Relaxed structures from a DFT study of the reaction Ru(acac)2(CO)2* → Ru(CH3C(O)CHC(CH2)O)(acac)(CO)2* + H* on Ru(0001) precovered with 5.0 H per nm²

They can include metastable forms and reference structures, such as a clean host or a free molecule. Learned potentials proposed many of the starting structures, and made any amorphous part.

A slab (H8Ru100), relaxed in rev-vdW-DF2 with the first 50 atoms held:
108
Lattice="13.5531 0 0 -6.7765 11.7373 0 0 0 27.5" pbc="T T F"
Ru 0 1.565 6
Ru 2.711 1.565 6
Ru 5.421 1.565 6
Ru 8.132 1.565 6
Ru 10.842 1.565 6
Ru -1.355 3.912 6
Ru 1.355 3.912 6
Ru 4.066 3.912 6
Ru 6.777 3.912 6
Ru 9.487 3.912 6
Ru -2.711 6.26 6
Ru 0 6.26 6
Ru 2.711 6.26 6
Ru 5.421 6.26 6
Ru 8.132 6.26 6
Ru -4.066 8.607 6
Ru -1.355 8.607 6
Ru 1.355 8.607 6
Ru 4.066 8.607 6
Ru 6.776 8.607 6
Ru -5.421 10.955 6
Ru -2.711 10.955 6
Ru 0 10.955 6
Ru 2.711 10.955 6
Ru 5.421 10.955 6
Ru 1.355 0.782 8.138
Ru 4.066 0.782 8.138
Ru 6.777 0.782 8.138
Ru 9.487 0.782 8.138
Ru 12.198 0.782 8.138
Ru 0 3.13 8.138
Ru 2.711 3.13 8.138
Ru 5.421 3.13 8.138
Ru 8.132 3.13 8.138
Ru 10.843 3.13 8.138
Ru -1.355 5.477 8.138
Ru 1.355 5.477 8.138
Ru 4.066 5.477 8.138
Ru 6.777 5.477 8.138
Ru 9.487 5.477 8.138
Ru -2.711 7.825 8.138
Ru 0 7.825 8.138
Ru 2.711 7.825 8.138
Ru 5.421 7.825 8.138
Ru 8.132 7.825 8.138
Ru -4.066 10.172 8.138
Ru -1.355 10.172 8.138
Ru 1.355 10.172 8.138
Ru 4.066 10.172 8.138
Ru 6.777 10.172 8.138
Ru -0.006 1.571 10.264
Ru 2.708 1.563 10.262
Ru 5.426 1.568 10.268
Ru 8.139 1.568 10.264
Ru 10.843 1.562 10.277
Ru -1.353 3.912 10.271
Ru 1.358 3.908 10.269
Ru 4.067 3.911 10.273
Ru 6.777 3.904 10.26
Ru 9.485 3.911 10.269
Ru -2.711 6.261 10.27
Ru 0.001 6.26 10.265
Ru 2.714 6.259 10.274
Ru 5.424 6.261 10.267
Ru 8.129 6.254 10.265
Ru -4.065 8.607 10.263
Ru -1.362 8.608 10.257
Ru 1.358 8.605 10.273
Ru 4.065 8.611 10.258
Ru 6.772 8.604 10.284
Ru -5.423 10.956 10.284
Ru -2.707 10.96 10.271
Ru 0.001 10.956 10.27
Ru 2.714 10.956 10.275
Ru 5.416 10.957 10.267
Ru 6.796 0.783 12.346
Ru 9.486 0.781 12.336
Ru 12.206 0.78 12.332
Ru -0.01 3.13 12.332
Ru 5.429 3.139 12.334
Ru 8.136 3.136 12.329
Ru 10.843 3.115 12.334
Ru 6.778 5.454 12.346
Ru 2.725 7.842 12.35
Ru 1.38 10.184 12.335
Ru 4.066 10.172 12.331
Ru 1.334 0.809 12.351
Ru 4.071 0.802 12.37
Ru 2.72 3.122 12.352
Ru -1.346 5.446 12.358
Ru 1.341 5.469 12.366
Ru 4.087 5.468 12.353
Ru 9.483 5.46 12.354
Ru -2.708 7.825 12.388
Ru 0.016 7.835 12.368
Ru 5.389 7.822 12.354
Ru 8.126 7.821 12.369
Ru -4.08 10.17 12.37
Ru -1.339 10.162 12.37
Ru 6.749 10.185 12.356
H 2.703 0.033 13.413
H 5.445 0.016 13.426
H 2.709 4.67 13.421
H -2.727 6.234 13.422
H 6.774 7.017 13.416
H 1.338 7.057 13.434
H -5.408 9.375 13.431
H -1.354 8.621 13.454
